Relaxed structures from a DFT study of gaseous ReO3(NH2); name: amidotrioxorhenium

They can include metastable forms and fragments. An ion may have rearranged or come apart. Learned potentials proposed many of the starting structures.

The neutral form of ReO3(NH2) (2 H, 1 N, 3 O and 1 Re atoms, singlet), relaxed in ωB97X-D3(BJ):
7
pbc="F F F"
Re -0.62 0.236 -0.343
O -1.072 -0.934 -1.48
O -0.293 1.738 -1.052
O -1.849 0.41 0.811
N 1.003 -0.368 0.472
H 1.648 0.259 0.928
H 1.183 -1.341 0.664

The cation of ReO3(NH2) (2 H, 1 N, 3 O and 1 Re atoms, charge +1, doublet), relaxed in ωB97X-D3(BJ):
7
pbc="F F F"
Re -0.756 0.309 -0.222
O -1.136 -0.535 -1.631
O -0.58 1.952 -0.513
O -1.848 -0.009 1.01
N 1.1 -0.436 0.349
H 1.991 -0.08 -0.015
H 1.228 -1.2 1.022

The anion of ReO3(NH2) (2 H, 1 N, 3 O and 1 Re atoms, charge -1, doublet), relaxed in ωB97X-D3(BJ):
7
pbc="F F F"
Re -0.739 0.114 -0.317
O -1.107 -0.861 -1.698
O -0.032 1.668 -0.792
O -2.014 0.326 0.833
N 0.971 -0.345 0.511
H 1.744 0.304 0.48
H 1.177 -1.208 0.983
